Relaxed structures from a DFT study of an O vacancy near the interface of amorphous Al2O3 on amorphous InGa3Zn2O8

They can include metastable forms and reference structures, such as a clean host or a free molecule. Learned potentials proposed many of the starting structures, and made any amorphous part.

A periodic cell (Al52Ga30In10O157Zn20), relaxed in HSE06:
269
Lattice="11 0 0 0 11 0 0 0 25.3497" pbc="T T T"
Ga 8.365 3.886 0.167
O 7.829 9.361 0.221
O 0.272 9.876 0.253
In 2.553 3.893 0.389
Zn 7.464 0.316 0.698
Zn 3.591 0.663 0.69
O 5.606 7.174 0.698
Ga 9.561 9.089 0.886
Ga 5.554 5.252 1.006
Ga 3.45 7.319 1.025
O 3.689 5.449 1.144
O 8.911 5.445 1.111
O 5.78 3.217 1.211
In 10.939 6.181 1.214
O 1.503 7.692 1.19
O 9.04 2.79 1.5
Zn 10.989 2.857 1.584
O 0.357 0.966 1.698
O 2.963 2.3 1.69
O 3.273 10.095 1.767
Zn 1.423 9.666 1.872
O 8.945 10.537 2.114
O 6.266 0.416 2.258
O 0.669 4.483 2.335
O 9.825 7.8 2.281
Ga 6.025 2.172 2.66
Zn 8.227 6.411 2.676
O 3.913 7.778 2.825
O 5.959 5.566 2.869
Ga 10.263 0.389 3.069
Zn 8.805 3.642 3.148
O 7.233 7.975 3.187
Ga 2.811 2.035 3.479
Ga 5.584 7.338 3.538
Ga 3.817 9.844 3.485
In 7.251 9.995 3.452
O 0.337 9.846 3.564
O 4.625 2.627 3.9
O 7.297 2.597 3.92
O 0.854 6.756 3.913
Ga 10.618 8.104 3.932
Zn 4.702 4.675 3.975
Ga 1.146 4.841 4.065
O 2.891 0.365 4.162
O 9.958 1.835 4.216
O 8.81 5.226 4.153
Zn 2.711 7.128 4.336
O 5.391 9.588 4.381
O 1.673 2.933 4.575
O 2.978 5.204 4.615
O 8.554 10.713 4.915
Ga 8.24 1.545 5.149
O 2.898 8.906 5.061
Zn 1.555 10.359 5.084
O 5.094 7.135 5.36
Ga 5.404 2.536 5.616
O 9.91 8.077 5.6
O 5.915 4.331 5.733
Zn 10.743 2.796 5.787
O 0.367 4.691 5.783
O 6.547 1.173 5.998
In 7.933 4.814 5.959
Ga 4.518 8.796 6.058
O 8.729 2.834 6.469
In 2.325 3.913 6.488
Zn 10.602 6.367 6.521
O 0.481 10.389 6.634
In 9.069 9.664 6.668
O 3.987 2.535 6.775
Zn 4.868 5.778 6.755
O 4.488 10.43 6.989
O 7.051 9.254 7.211
Ga 6.239 10.902 7.327
O 0.938 2.447 7.407
O 8.967 5.794 7.371
O 1.107 7.178 7.433
O 3.295 5.214 7.669
Ga 0.742 8.878 7.74
Zn 1.543 0.599 7.768
O 4.145 8.092 7.942
O 8.811 0.331 8.041
O 6.037 6.043 8.246
Ga 4.424 2.061 8.49
In 8.044 2.272 8.516
O 10.032 9.025 8.53
O 6.11 1.268 8.635
Zn 2.648 6.769 8.59
Ga 3.835 9.857 8.725
In 6.259 8.008 8.78
O 1.966 9.679 8.803
O 3.191 0.801 8.931
Ga 0.376 2.734 9.18
Zn 8.786 5.172 9.185
O 7.214 3.986 9.395
O 9.682 3.259 9.477
O 5.495 9.799 9.636
O 0.241 0.887 9.674
O 4.471 3.369 9.749
Ga 5.638 4.934 9.7
Ga 9.607 10.92 9.715
O 1.602 3.929 9.833
O 7.799 7.449 10.038
Ga 9.531 7.977 9.977
O 10.101 6.27 10.266
Zn 1.888 0.083 10.382
O 8.244 1.02 10.536
O 2.094 6.93 10.541
Zn 6.326 0.325 10.551
Ga 3.027 3.332 10.885
O 9.867 9.526 11.028
In 0.745 5.408 11.148
O 2.989 9.783 11.262
O 2.417 1.717 11.55
In 9.145 2.608 11.646
Ga 4.593 6.217 11.717
Zn 7.914 6.352 11.788
Ga 2.276 8.232 11.868
O 10.982 3.537 11.979
O 5.333 1.035 12.066
O 3.39 4.626 12.137
O 8.28 4.495 12.186
O 6.154 6.982 12.404
Zn 3.697 0.127 12.487
O 10.313 1.103 12.861
Ga 1.1 1.522 12.876
O 3.579 7.395 12.902
Ga 9.938 9.132 12.873
O 8.583 7.872 12.992
O 0.707 8.319 12.988
O 0.579 5.654 13.259
Ga 6.204 1.87 13.416
O 2.019 0.04 13.526
O 8.046 2.125 13.607
O 6.012 3.686 13.649
Ga 6.814 8.277 13.564
Al 0.072 4.048 13.69
Zn 4.124 4.117 13.794
Al 7.857 4.085 13.847
O 6.619 10.065 13.795
O 1.311 2.858 14.086
Al 0.734 7.048 14.266
O 9.778 10.033 14.467
Ga 9.48 0.951 14.607
O 9.579 4.008 14.62
Al 3.799 7.469 14.739
O 7.547 5.6 14.808
O 4.267 5.699 15.026
O 5.555 1.374 15.125
O 5.824 7.614 15.092
O 3.432 9.259 15.068
O 2.151 6.767 15.214
Al 2.081 10.454 15.165
O 10.387 7.277 15.348
Al 6.521 10.859 15.332
O 3.341 3.429 15.528
Al 5.931 5.795 15.636
Al 8.82 6.494 15.752
O 8.112 0.392 15.916
O 10.594 1.9 15.914
Al 1.508 2.518 15.86
Al 2.61 5.133 15.895
O 2.351 0.96 16.034
Al 10.021 8.988 15.964
O 0.755 9.633 16.044
O 0.917 4.284 16.134
O 8.328 8.219 16.095
Al 4.849 2.703 16.184
Al 9.908 3.566 16.409
O 5.892 4.124 16.483
O 5.801 9.803 16.516
Al 6.652 8.213 16.744
Al 4.142 9.326 16.711
O 9.079 5.178 16.944
O 8.192 2.872 16.969
O 4.17 7.638 17.052
O 6.785 6.372 17.178
Al 7.412 4.418 17.366
Al 8.084 1.214 17.49
O 2.738 5.322 17.633
O 2.987 10.19 17.602
O 4.422 1.938 17.668
O 1.662 2.522 17.808
Al 1.243 9.611 17.773
Al 2.798 1.014 17.914
O 10.302 9.105 18.095
O 10.425 3.457 18.225
Al 1.282 4.346 18.225
Al 2.996 6.985 18.176
O 1.524 7.953 18.245
O 6.655 0.61 18.334
O 9.485 0.804 18.486
Al 0.05 1.796 18.547
O 6.959 8.535 18.468
O 1.015 0.188 18.593
O 0.227 5.735 18.573
Al 7.363 6.833 18.938
Al 9.583 5.058 18.955
Al 10.869 7.429 18.954
O 7.616 4.781 19.087
O 9.107 6.864 19.091
Al 5.252 1.54 19.212
Al 9.575 10.235 19.339
Al 6.493 10.056 19.391
O 3.526 0.909 19.66
O 4.842 9.347 19.663
O 3.577 6.811 19.81
O 1.976 4.254 20.029
O 6.067 2.906 20.128
O 6.073 6.439 20.096
O 8.081 10.07 20.225
O 0.582 1.872 20.265
Al 1.094 0.131 20.482
Al 6.248 4.696 20.517
O 5.841 0.458 20.627
O 2.214 9.731 20.592
O 9.888 4.694 20.677
O 0.3 7.482 20.674
Al 5.02 7.827 20.657
Al 3.889 10.453 20.681
Al 3.037 5.478 20.801
O 10.553 10.298 20.77
Al 1.419 3.044 21.204
O 4.464 4.583 21.378
Al 6.672 1.819 21.475
Al 0.16 5.811 21.528
Al 1.841 8.133 21.528
O 6.364 8.583 21.617
O 1.916 6.243 21.923
O 3.695 8.222 21.897
Al 7.716 9.571 21.889
O 8.344 2.336 21.966
O 7.277 4.868 22.031
Al 8.963 4.208 22.13
O 2.777 2.429 22.229
O 1.108 0.366 22.284
O 0.548 3.994 22.373
O 4.025 10.941 22.482
Al 4.223 3.364 22.636
Al 10.73 10.148 22.584
O 9.199 9.043 22.717
O 5.709 2.431 22.841
O 9.889 6.017 22.764
O 7.212 0.087 22.863
Al 2.579 0.812 23.033
O 0.916 8.798 23.035
Al 6.649 5.758 23.438
O 5.089 6.403 23.408
Al 8.534 1.353 23.456
Al 9.333 7.454 23.529
Al 4.286 7.913 23.495
Al 5.478 10.814 23.525
O 10.034 0.465 23.863
O 9.35 3.743 23.908
Al 0.114 3.958 24.037
O 7.663 7.098 24.029
O 5.451 9.151 24.145
O 4.105 3.46 24.399
O 2.179 0.525 24.691
O 2.969 8.005 24.664
Al 5.765 2.608 24.764
O 6.683 4.569 24.817
Al 1.136 8.364 24.776
O 5.202 0.856 24.933
O 7.576 1.921 24.85
O 0.611 2.573 25.017
O 0.969 5.131 25.018
O 10.338 7.688 24.976
Al 6.64 8.177 25.036
Al 0.456 0.728 25.182

A periodic cell (Al104Ga60In20O315Zn40, charge +2), relaxed in HSE06:
539
Lattice="11 11 0 -11 11 0 0 0 25.3497" pbc="T T T"
Ga -2.628 3.929 0.216
O -3.154 9.376 0.216
O 7.85 9.358 0.232
O 0.277 9.887 0.249
Ga -2.634 14.893 0.185
O 0.273 20.896 0.274
In 2.541 3.908 0.433
In 2.549 14.895 0.365
O -5.389 7.196 0.716
O 5.614 7.191 0.715
Zn -3.49 11.327 0.698
Zn 7.499 11.297 0.693
Zn -7.404 11.697 0.691
Zn 3.585 11.678 0.667
Ga -1.426 9.079 0.89
Ga 5.543 16.24 0.936
Ga -1.423 20.088 0.916
Ga 3.466 7.34 1
Ga -5.443 16.248 1.001
Ga 3.431 18.326 0.976
O -2.072 16.444 1.133
O 3.685 16.46 1.11
O -2.047 5.476 1.159
O 3.699 5.471 1.157
In -0.018 6.187 1.236
O 1.526 7.709 1.175
O -5.176 14.226 1.232
O 5.779 14.182 1.185
In -0.044 17.182 1.218
O 1.502 18.707 1.17
O -1.959 13.783 1.516
O -2.008 2.853 1.591
Zn 0 13.87 1.592
O 0.352 0.995 1.73
Zn -0.062 2.881 1.658
O 3.303 10.096 1.727
O 0.386 11.977 1.678
O -7.977 13.324 1.713
O 2.951 13.31 1.664
Zn 1.454 9.677 1.848
O -7.721 10.146 1.774
Zn -9.557 9.681 1.877
O -2.026 10.523 2.121
O 8.977 10.539 2.146
O -4.681 11.437 2.25
O 6.274 11.362 2.214
O 0.76 4.478 2.35
O -1.135 7.798 2.303
O -1.138 18.791 2.308
O 0.695 15.488 2.357
Ga 6.041 13.115 2.613
O -7.087 7.816 2.745
Ga -4.929 13.177 2.679
Zn -2.718 17.407 2.727
O -5.022 5.511 2.777
Zn -2.701 6.433 2.755
O 3.94 7.807 2.81
O -5.012 16.556 2.862
Ga -0.683 11.364 3.037
O -3.771 8.001 3.1
Ga 10.293 11.395 3.117
Zn -2.323 3.723 3.237
O 7.266 7.995 3.172
Zn -2.178 14.618 3.17
Ga -5.406 7.286 3.297
Ga 5.62 7.333 3.433
Ga 3.849 9.879 3.445
Ga 2.812 13.035 3.45
Ga -7.156 9.906 3.48
In -3.723 10 3.452
In 7.292 10.015 3.473
Ga -8.124 13.053 3.495
O 0.383 9.832 3.551
O 0.374 20.849 3.582
O 4.634 13.57 3.847
O 0.932 6.732 3.885
Ga -0.302 8.089 3.931
O 7.287 13.497 3.915
O -6.303 13.636 3.947
Zn 4.739 15.608 3.894
O 0.935 17.756 3.91
Ga -0.311 19.098 3.944
O -3.684 13.564 4.007
Zn -6.225 15.677 4.026
Ga 1.26 4.829 4.087
O 2.871 11.364 4.115
Ga 1.209 15.856 4.083
O -8.1 11.398 4.186
O -0.986 12.782 4.192
O -2.153 16.187 4.185
O -0.978 1.83 4.29
O -2.301 5.266 4.299
Zn 2.762 7.158 4.337
Zn 2.796 18.147 4.292
O 5.41 9.722 4.388
O -5.583 9.768 4.405
O 1.797 2.985 4.605
O 1.711 13.94 4.581
O 3.088 5.253 4.749
O 3.058 16.2 4.663
O -8.058 8.935 5.012
O 2.936 8.935 5.042
O -2.437 10.652 4.968
O 8.591 10.701 4.967
O -5.903 7.211 5.129
Zn -9.412 10.363 5.104
Zn 1.575 10.366 5.08
Ga -2.657 12.489 5.164
Ga 8.3 12.554 5.177
O 5.179 7.25 5.29
O -0.989 8.024 5.601
Ga 5.447 13.503 5.552
Ga -5.459 13.557 5.639
O 5.886 15.297 5.612
O -0.992 19.055 5.619
Zn -0.138 13.781 5.737
O 0.518 4.704 5.83
O -5.03 15.39 5.79
O 0.48 15.696 5.827
Zn -0.295 2.913 5.868
Ga -6.406 8.843 5.962
Ga 4.566 8.894 5.994
In -2.969 15.722 6.015
O 6.612 12.194 6.052
In -3.204 4.988 6.184
O -4.309 12.237 6.184
O -2.085 13.769 6.445
Zn 4.797 16.884 6.44
O -2.256 2.87 6.488
In 2.453 3.905 6.527
Zn -0.293 6.343 6.546
In 2.422 14.912 6.523
O 0.532 10.335 6.646
Zn -0.308 17.361 6.555
Zn 4.967 6.026 6.678
In -1.932 9.533 6.692
In 9.14 9.628 6.703
O 4.024 13.476 6.732
O 0.568 21.302 6.693
O -6.879 13.544 6.829
O -6.49 10.447 6.995
O 4.522 10.46 7.009
O -3.952 9.161 7.223
O 7.097 9.264 7.267
Ga -4.717 10.81 7.336
Ga 6.285 10.902 7.323
O 1.313 7.107 7.383
O 0.986 13.466 7.444
O -1.978 16.824 7.369
O 0.979 2.5 7.46
O -1.837 5.732 7.457
O 1.278 18.046 7.469
O -4.703 6.005 7.678
Ga 0.815 8.791 7.711
O 3.601 16.112 7.746
O 3.645 5.095 7.832
O -6.797 8.033 7.759
Zn -9.549 11.606 7.784
Zn 1.491 11.586 7.766
Ga 0.85 19.749 7.765
O 4.175 8.103 7.899
O -2.128 11.191 8.105
O 8.904 11.3 8.103
O 5.971 6.176 8.392
O -0.907 8.801 8.433
Ga 4.426 12.963 8.442
In -2.925 13.101 8.416
Ga -6.563 12.822 8.48
In 8.066 13.252 8.481
O -0.889 19.848 8.456
Zn 2.765 6.775 8.639
O -3.897 14.884 8.6
Ga -7.156 9.742 8.665
Ga 3.81 9.852 8.711
O -4.888 12.086 8.728
O 6.128 12.223 8.662
Zn 2.821 17.689 8.709
In -4.843 7.812 8.799
Ga -5.61 15.535 8.785
In 6.258 8.119 8.88
O -8.975 9.495 8.914
O 1.961 9.607 8.851
O -7.896 11.714 8.897
O 3.15 11.767 8.895
Ga 5.452 15.841 8.98
O -3.875 3.998 9.111
Zn -2.219 16.07 9.1
Ga 0.385 2.764 9.226
Zn -2.239 5.158 9.237
Ga 0.349 13.757 9.187
O -1.331 3.245 9.538
O -1.388 14.236 9.481
O 0.275 0.9 9.712
O -5.567 9.646 9.668
O 5.414 9.827 9.709
O 0.221 11.911 9.709
O -6.478 14.214 9.739
O 4.465 14.322 9.661
Ga -1.406 10.938 9.823
Ga 9.607 10.98 9.815
O 1.637 3.966 9.867
Ga -1.499 7.906 9.91
O 1.57 14.961 9.857
Ga -1.469 18.95 9.93
O -6.152 6.306 9.987
O -3.213 7.295 9.969
O -3.222 18.561 10.103
O -1.031 17.21 10.309
O -0.914 6.242 10.359
Zn -9.092 11.023 10.381
Zn 1.89 11.105 10.365
O 2.145 6.905 10.585
Zn -4.719 11.191 10.578
Zn 6.3 11.364 10.569
O -2.786 12.019 10.559
O 8.224 12.046 10.574
O 2.011 17.912 10.609
Ga 3.053 14.364 10.842
Ga 3.068 3.34 10.87
O -1.196 9.466 10.98
O -1.123 20.514 10.995
In 0.736 5.416 11.193
In 0.65 16.399 11.182
O -8.041 9.786 11.35
O 2.963 9.816 11.269
O 2.429 12.753 11.52
O -8.541 12.753 11.56
In -1.845 2.624 11.685
In -1.84 13.588 11.675
Zn -3.111 17.352 11.724
Zn -3.155 6.325 11.76
Ga 2.217 8.284 11.841
Ga 4.466 17.355 11.795
Ga 2.186 19.252 11.885
O -0.009 3.557 12.047
O 3.61 4.646 12.092
O -5.677 11.982 12.079
O 5.307 12.06 12.081
O -0.06 14.565 12.064
O -2.861 15.459 12.081
O 3.573 15.664 12.053
O -2.801 4.465 12.153
O 6.045 7.02 12.293
O -4.908 6.925 12.433
Zn 3.69 11.134 12.503
Ga 4.471 6.226 12.627
Zn -7.305 11.093 12.558
O -0.696 1.091 12.829
Ga 1.089 1.517 12.834
Ga -1.123 9.097 12.846
O -0.692 12.043 12.81
Ga 1.088 12.494 12.822
Ga -1.116 20.124 12.848
O -2.494 7.861 12.968
O 0.639 8.296 12.954
O 3.496 18.462 12.971
O -2.498 18.878 12.963
O 0.632 19.323 12.99
O 3.388 7.611 13.12
O 0.71 5.619 13.305
O 0.65 16.648 13.28
Ga -4.786 12.82 13.411
Ga 6.187 12.855 13.444
Ga 6.765 8.309 13.533
O 2.01 11.025 13.525
O -9.008 11.052 13.545
Ga -4.245 8.259 13.563
O -2.952 13.098 13.59
O 8.032 13.094 13.615
O -5.012 14.635 13.633
O 6.005 14.667 13.703
Al 0.114 4.044 13.797
Al -3.18 4.094 13.838
O -4.434 10.055 13.809
O 6.558 10.087 13.803
Zn -6.941 14.883 13.815
Al -3.168 15.084 13.788
Al 0.15 15.061 13.84
Zn 4.13 15.132 13.785
O 1.368 13.784 14.031
O 1.367 2.806 14.076
Al 0.764 7.057 14.257
Al 0.733 18.059 14.265
O -1.262 10.019 14.436
O 9.731 10.035 14.436
O -1.474 4.013 14.588
O 4.441 5.786 14.565
Ga -1.543 11.938 14.577
Ga 9.413 11.939 14.57
O -1.476 15.014 14.569
O -3.453 16.638 14.717
O -3.484 5.612 14.804
Al -7.234 7.506 14.824
Al 3.734 7.548 14.965
O 4.229 16.715 15.017
O -5.196 7.624 15.109
O 5.847 7.674 15.106
O -7.571 9.308 15.101
O -5.481 12.391 15.14
O 3.411 9.327 15.186
Al -8.932 10.473 15.182
Al 2.057 10.486 15.18
O 5.517 12.373 15.15
O 2.142 6.686 15.291
O -0.613 7.273 15.31
Al -4.519 10.859 15.347
O 2.119 17.817 15.262
O -0.63 18.294 15.314
Al 6.467 10.859 15.359
O 3.317 14.443 15.517
Al -5.044 16.837 15.538
O 3.325 3.542 15.56
Al -5.102 5.803 15.64
Al -2.187 6.489 15.724
Al -2.185 17.507 15.708
Al 1.502 13.529 15.816
O 0.844 15.309 15.837
O -0.466 1.889 15.88
Al 1.358 2.439 15.855
O 0.73 4.24 15.931
Al 2.331 5.039 15.937
Al -0.996 8.988 15.928
O -2.92 11.395 15.906
O 8.071 11.382 15.922
O -0.443 12.918 15.865
Al 2.552 16.143 15.853
Al -0.987 20.005 15.934
O 0.723 9.646 16.043
O 0.724 20.669 16.05
O -2.669 8.209 16.095
O -8.666 11.986 16.051
O 2.321 11.972 16.065
O -2.654 19.236 16.094
Al -6.17 13.745 16.201
Al 4.817 13.718 16.192
Al -1.151 3.578 16.394
Al -1.159 14.571 16.363
O -5.154 15.2 16.427
O -5.215 9.801 16.541
O 5.857 15.14 16.498
O 5.78 9.796 16.565
Al -4.341 8.22 16.747
Al 6.699 8.24 16.743
Al -6.877 9.346 16.759
Al 4.124 9.351 16.833
O -1.946 5.191 16.936
O 4.047 7.586 16.942
O -2.873 13.894 16.943
O -1.954 16.194 16.898
O -2.838 2.883 16.966
O -6.899 7.635 17.011
O -4.229 17.395 17.136
O -4.248 6.382 17.187
Al -3.626 15.461 17.338
Al -3.619 4.436 17.369
Al -2.959 12.232 17.475
Al 8.047 12.22 17.489
O 2.598 5.264 17.635
O -8.048 10.216 17.619
O 2.647 16.306 17.596
O 2.938 10.203 17.677
O -6.614 12.996 17.684
O 4.384 12.958 17.68
O 1.599 2.564 17.784
Al 1.191 9.63 17.788
O 1.62 13.594 17.766
Al 1.207 20.628 17.788
Al -8.234 12.042 17.926
Al 2.756 12.043 17.927
Al 2.9 6.939 18.144
O -0.715 9.131 18.122
Al 2.94 17.97 18.149
O -0.706 20.127 18.119
O -0.603 3.473 18.232
O 1.471 7.95 18.22
O -0.607 14.487 18.177
O 1.492 18.963 18.239
O -4.384 11.633 18.329
O 6.624 11.622 18.34
Al 1.286 15.349 18.349
Al 1.233 4.309 18.425
O -4.057 8.545 18.474
O 6.942 8.53 18.479
O -1.551 11.84 18.47
O 9.456 11.825 18.483
Al 0.007 12.829 18.53
Al 0 1.806 18.576
O 0.202 5.733 18.624
O -10.009 11.223 18.596
O 0.977 11.238 18.575
O 0.215 16.737 18.591
Al -3.663 6.843 18.943
Al -1.441 16.067 18.947
Al -3.653 17.826 18.933
Al -1.461 5.069 18.978
Al -0.173 7.446 18.97
Al -0.154 18.443 18.959
O -3.398 4.785 19.091
O -1.92 6.873 19.093
O -3.409 15.803 19.063
O -1.908 17.868 19.072
Al -5.773 12.565 19.22
Al 5.226 12.555 19.218
Al -1.449 10.277 19.338
Al 9.568 10.26 19.346
Al -4.532 10.069 19.395
Al 6.471 10.054 19.413
O -6.194 9.364 19.627
O 4.788 9.354 19.586
O -7.509 11.94 19.664
O 3.479 11.944 19.676
O 3.55 6.78 19.75
O 3.561 17.797 19.77
O 1.976 4.239 20.102
O -4.945 6.442 20.101
O 6.045 6.44 20.082
O -4.947 13.918 20.138
O 6.059 13.904 20.142
O 1.991 15.257 20.063
O -2.941 10.113 20.218
O 8.073 10.108 20.216
O 0.568 12.92 20.24
O 0.574 1.906 20.271
Al -9.909 11.156 20.489
Al 1.079 11.171 20.468
Al -4.775 15.703 20.53
Al 6.238 15.698 20.532
Al -6.001 7.843 20.621
Al 4.992 7.839 20.599
O 2.183 9.747 20.577
O -8.798 9.751 20.595
O -5.202 11.468 20.624
O 5.798 11.45 20.62
O -1.126 4.702 20.693
O 0.271 7.506 20.683
Al -7.118 10.477 20.679
Al 3.865 10.465 20.657
O -1.13 15.705 20.67
O 0.277 18.501 20.677
Al 3.035 5.501 20.833
O -0.467 10.345 20.764
Al 3.043 16.505 20.825
O -0.457 21.336 20.779
Al 1.414 14.043 21.235
Al 1.401 3.029 21.281
O 4.454 4.599 21.401
O 4.465 15.6 21.392
Al 0.133 5.833 21.542
Al 1.81 8.16 21.524
O 6.337 8.646 21.519
Al -4.343 12.818 21.488
Al 6.673 12.801 21.481
Al 0.14 16.828 21.531
Al 1.819 19.155 21.529
O -4.657 8.622 21.57
O 1.891 6.266 21.922
O -7.313 8.21 21.872
O 3.684 8.205 21.853
Al -3.297 9.593 21.88
Al 7.71 9.588 21.873
O 1.898 17.265 21.92
O -3.728 4.879 22.039
O -2.667 13.354 21.96
O 8.344 13.35 21.977
O -3.731 15.885 22.027
Al -2.05 15.216 22.128
Al -2.044 4.216 22.155
O 2.781 13.444 22.243
O -9.895 11.406 22.285
O 1.098 11.412 22.263
O -8.224 13.447 22.277
O 0.514 4 22.409
O 0.53 15.01 22.375
O -6.988 10.941 22.489
O 4.005 10.924 22.465
Al -0.283 10.182 22.576
Al 4.234 14.372 22.642
Al -0.282 21.182 22.593
O -1.812 9.066 22.706
Al -6.78 14.389 22.676
O -1.816 20.06 22.71
O -1.132 6.037 22.773
O -3.803 11.118 22.842
O 7.201 11.109 22.832
O 5.713 13.428 22.841
O -1.126 17.031 22.766
O -5.296 13.449 22.853
O 0.909 8.835 23.027
Al 2.577 11.817 23.023
O 0.902 19.83 23.033
Al -8.424 11.818 23.056
Al -4.346 5.779 23.441
O -5.911 6.417 23.434
O 5.089 6.413 23.406
Al -4.351 16.767 23.443
Al -1.673 7.483 23.535
Al -6.71 7.932 23.475
Al 4.286 7.922 23.462
Al -5.528 10.83 23.527
Al 5.466 10.814 23.5
Al -2.466 12.381 23.452
Al 8.534 12.367 23.464
Al -1.672 18.475 23.533
O -1.667 3.767 23.945
O -0.969 11.484 23.855
O 10.033 11.479 23.872
O -1.664 14.751 23.911
O -3.342 7.126 24.026
Al 0.098 14.973 24.04
O -3.344 18.116 24.019
Al 0.099 3.972 24.078
O 5.473 9.146 24.105
O -5.539 9.162 24.13
O -6.887 14.483 24.438
O 4.125 14.477 24.399
O 2.974 8.023 24.636
O 2.961 19.035 24.634
O 2.171 11.532 24.674
O -8.835 11.552 24.71
O -4.295 4.598 24.829
Al 1.138 8.383 24.766
Al -5.229 13.614 24.78
Al 5.771 13.579 24.76
O -4.312 15.585 24.825
Al 1.125 19.392 24.774
O 5.184 11.847 24.904
O -5.801 11.87 24.932
O -3.419 12.931 24.852
O 7.584 12.906 24.865
O 0.981 5.153 25.024
O -0.656 7.7 24.977
Al -4.358 8.198 25.045
Al 6.646 8.19 25.041
O 0.603 13.588 25.013
O 0.966 16.142 25.014
O -0.666 18.705 24.98
O 0.582 2.598 25.073
Al 0.449 0.754 25.219
Al 0.457 11.741 25.171
